Relaxed surfaces of BaP4Te2 (Pnma)

Miller indices refer to the conventional cell with roughly a = 16.5 Å, b = 6.5 Å, c = 7.1 Å. A slab's termination, or an adsorbate's site, needn't be the most stable one. Unless it was free, the lattice is the bulk crystal's, which may come from another functional.

A (101) slab (8 Ba, 32 P and 16 Te atoms), relaxed in r2SCAN+rVV10:
56
Lattice="6.4981 0 0 0 18.0194 0 0 0 28.8856" pbc="T T F"
Te 1.625 3.518 7.949
Te 4.874 10.829 8.627
Ba 1.625 8.686 8.771
Te 4.874 7.486 8.926
P 4.874 4.941 9.386
P 1.625 5.356 9.542
Ba 1.625 0.59 9.986
P 3.277 14.113 10.307
P 6.47 14.113 10.307
Te 4.874 17.413 10.374
P 1.625 11.31 10.677
P 3.32 5.169 10.96
P 6.428 5.169 10.96
P 4.874 11.021 11.087
P 1.625 15.349 11.103
P 4.874 15.175 11.43
P 0.02 3.02 11.49
P 3.229 3.02 11.49
P 0.007 12.382 11.73
P 3.242 12.382 11.73
Te 1.625 9.231 12.19
Ba 4.874 7.686 12.641
P 4.874 2.627 12.909
P 1.625 3.16 12.999
Te 1.625 0.669 13.555
Te 1.625 15.355 13.576
Ba 4.874 17.261 14.091
Te 1.625 6.712 14.326
Te 4.874 4.463 14.56
Ba 1.625 11.935 14.795
Te 4.874 10.506 15.33
Te 4.874 13.84 15.31
P 4.874 8.016 15.886
P 1.625 8.549 15.977
Ba 1.625 3.49 16.244
Te 4.874 1.944 16.696
P 3.256 16.814 17.156
P 6.491 16.814 17.156
P 3.269 8.156 17.396
P 6.478 8.156 17.396
P 1.625 14.02 17.455
P 1.625 0.155 17.799
P 4.874 13.846 17.783
P 0.071 6.007 17.926
P 3.179 6.007 17.926
P 4.874 17.885 18.208
Te 1.625 11.782 18.512
P 0.028 15.082 18.578
P 3.221 15.082 18.578
Ba 4.874 10.586 18.899
P 4.874 5.82 19.343
P 1.625 6.235 19.5
Te 1.625 3.69 19.96
Ba 4.874 2.49 20.114
Te 1.625 0.347 20.259
Te 4.874 7.658 20.936

A (101) slab (8 Ba, 32 P and 16 Te atoms), relaxed in r2SCAN+rVV10 with the first 17 atoms held:
56
Lattice="6.4981 0 0 0 18.0194 0 0 0 28.462" pbc="T T F"
P 0.041 12.316 11.855
P 3.208 12.316 11.855
Te 1.625 9.17 12.174
Ba 4.874 7.776 12.731
P 4.874 2.678 12.76
P 1.625 3.182 12.894
Te 1.625 0.692 13.415
Te 1.625 15.386 13.645
Ba 4.874 17.346 14.04
Te 1.625 6.709 14.422
Te 4.874 4.466 14.463
Ba 1.625 11.849 14.846
Te 4.874 13.809 15.24
Te 4.874 10.484 15.47
P 4.874 7.994 15.992
P 1.625 8.498 16.125
Ba 1.625 3.4 16.154
Te 1.625 3.541 7.898
Te 4.874 2.625 8.3
Ba 1.625 8.759 8.731
Te 4.874 10.87 8.743
Te 4.874 7.718 8.846
P 4.874 5.022 9.301
P 1.625 5.429 9.447
Ba 1.625 0.597 9.826
Te 4.874 17.343 10.242
P 3.281 14.052 10.431
P 6.466 14.052 10.431
P 1.625 11.284 10.724
P 3.309 5.163 10.87
P 6.439 5.163 10.87
P 4.874 10.994 11.22
P 1.625 15.315 11.171
P 0.048 3.006 11.364
P 3.201 3.006 11.364
P 4.874 15.16 11.5
Te 4.874 1.899 16.598
P 3.251 16.759 17.083
P 6.496 16.759 17.083
P 3.266 8.019 17.52
P 6.481 8.019 17.52
P 1.625 13.955 17.459
P 4.874 13.803 17.712
P 1.625 0.087 17.763
P 0.017 5.84 18.004
P 3.232 5.84 18.004
P 4.874 17.843 18.119
P 0.017 15.046 18.53
P 3.232 15.046 18.53
Te 1.625 11.762 18.631
Ba 4.874 10.598 18.837
P 4.874 5.814 19.457
P 1.625 6.056 19.513
Ba 4.874 2.476 20.009
Te 1.625 3.522 19.962
Te 1.625 0.212 20.22

A (100) slab (4 Ba, 16 P and 8 Te atoms), relaxed in r2SCAN+rVV10:
28
Lattice="6.4981 0 0 0 7.0954 0 0 0 32.2731" pbc="T T F"
Te 4.874 2.771 7.89
Ba 4.874 6.442 9.518
P 1.625 2.774 9.882
P 4.874 2.452 10.297
Te 1.625 0.422 10.683
P 3.262 3.841 10.914
P 6.485 3.841 10.914
Te 4.874 6.659 13.046
P 0.033 3.259 13.058
P 3.216 3.259 13.058
P 1.625 4.689 13.601
P 4.874 4.378 14.013
Ba 1.625 0.685 14.619
Te 1.625 4.198 16.083
Te 4.874 0.65 16.19
Ba 4.874 4.232 17.654
P 1.625 0.831 18.26
P 4.874 1.141 18.672
Te 1.625 3.111 19.227
P 3.282 6.807 19.215
P 6.465 6.807 19.215
P 0.013 0.294 21.359
P 3.236 0.294 21.359
Te 4.874 3.97 21.59
P 1.625 6 21.976
P 4.874 6.322 22.391
Ba 1.625 2.895 22.755
Te 1.625 6.319 24.383

A (001) slab (8 Ba, 32 P and 16 Te atoms), relaxed in r2SCAN+rVV10 with the first 30 atoms held:
56
Lattice="6.4981 0 0 0 16.5636 0 0 0 32.6933" pbc="T T F"
P 4.874 9.883 12.202
P 4.874 1.601 13.396
P 1.625 2.012 13.717
Te 4.874 4.096 13.897
Ba 1.625 5.597 13.861
Te 1.625 9.321 14.15
P 0.041 15.485 14.302
P 3.208 15.485 14.302
P 3.29 1.078 14.843
P 6.457 1.078 14.843
Te 4.874 7.243 14.995
Te 1.625 12.468 15.248
Ba 4.874 10.967 15.285
P 4.874 14.551 15.428
P 1.625 14.962 15.75
P 1.625 6.68 16.944
P 4.874 6.27 17.265
Ba 4.874 2.685 17.409
Te 1.625 4.186 17.445
Te 4.874 15.525 17.698
P 3.29 9.36 17.85
P 6.457 9.36 17.85
P 0.041 7.204 18.391
P 3.208 7.204 18.391
Te 1.625 1.039 18.543
Te 4.874 12.377 18.796
Ba 1.625 13.879 18.832
P 1.625 10.294 18.976
P 4.874 9.883 19.297
P 4.874 1.601 20.491
Te 4.874 5.932 8.063
P 1.625 6.677 9.843
Ba 4.874 3.138 10.411
P 4.874 6.215 10.438
Te 1.625 4.256 10.533
P 3.293 9.405 10.71
P 6.454 9.405 10.71
P 0.075 7.273 11.35
P 3.174 7.273 11.35
Te 1.625 0.92 11.455
P 1.625 10.288 11.874
Te 4.874 12.394 11.979
Ba 1.625 13.697 12.012
Te 4.874 4.112 20.714
Ba 1.625 5.416 20.682
P 1.625 2.006 20.82
Te 1.625 9.202 21.239
P 0.075 15.555 21.343
P 3.174 15.555 21.343
P 3.293 1.123 21.984
P 6.454 1.123 21.984
Te 1.625 12.538 22.16
Ba 4.874 11.42 22.283
P 4.874 14.497 22.255
P 1.625 14.958 22.85
Te 4.874 14.214 24.631
